Relaxed structures from a DFT study of the reaction H* + H* → H2(g) (recombinative desorption) at two bonded surface atoms (Ga-H and As-H) on otherwise clean GaAs(110)

They can include metastable forms and reference structures, such as a clean host or a free molecule. Learned potentials proposed many of the starting structures, and made any amorphous part.

A slab (As30Ga30H14), relaxed in r2SCAN+rVV10 with the first 24 atoms held:
74
Lattice="11.9806 0 0 0 11.2954 0 0 0 25" pbc="T T F"
H 0 0.529 6.033
H 3.994 0.529 6.033
H 7.987 0.529 6.033
H 1.997 3.73 6
H 5.99 3.73 6
H 9.984 3.73 6
H 0 6.176 6.033
H 3.994 6.176 6.033
H 7.987 6.176 6.033
H 1.997 9.378 6
H 5.99 9.378 6
H 9.984 9.378 6
As 0 1.412 7.282
As 3.994 1.412 7.282
As 7.987 1.412 7.282
Ga 1.997 2.824 7.282
Ga 5.99 2.824 7.282
Ga 9.984 2.824 7.282
As 0 7.06 7.282
As 3.994 7.06 7.282
As 7.987 7.06 7.282
Ga 1.997 8.472 7.282
Ga 5.99 8.472 7.282
Ga 9.984 8.472 7.282
Ga 4.003 5.573 9.244
Ga 7.984 5.571 9.24
Ga 11.976 5.573 9.24
Ga -0.001 11.218 9.242
Ga 3.994 11.214 9.228
Ga 7.986 11.223 9.243
As 1.998 4.168 9.288
As 5.992 4.154 9.301
As 9.983 4.159 9.295
As 1.996 9.804 9.296
As 5.992 9.805 9.295
As 9.982 9.811 9.29
As 3.999 1.331 11.23
Ga 1.989 2.735 11.246
As 7.987 1.317 11.265
As 11.976 1.317 11.267
Ga 6.005 2.747 11.287
Ga 9.978 2.742 11.27
As 3.997 6.954 11.277
As 7.994 6.96 11.265
As 11.97 6.968 11.26
Ga 1.997 8.373 11.261
Ga 5.997 8.378 11.263
Ga 9.979 8.397 11.261
As 1.992 4.2 13.225
Ga 4.007 11.189 13.214
As 6.004 4.114 13.293
As 9.972 4.159 13.276
Ga 4.046 5.574 13.342
Ga 7.959 5.58 13.322
Ga 11.958 5.597 13.318
As 1.993 9.813 13.258
As 6.016 9.816 13.262
As 9.965 9.834 13.254
Ga 11.974 11.232 13.322
Ga 7.982 0 13.356
Ga 1.83 2.414 14.806
Ga 2.003 7.966 14.812
Ga 5.995 7.976 14.826
Ga 9.979 7.992 14.808
Ga 9.947 2.327 14.862
As 4.039 1.447 15.127
Ga 6.189 2.788 15.355
As 7.98 1.135 15.516
As 11.947 1.12 15.512
As 3.997 6.79 15.495
As 7.994 6.792 15.482
As 11.976 6.798 15.476
H 3.844 0.489 16.279
H 6.002 3.684 16.609
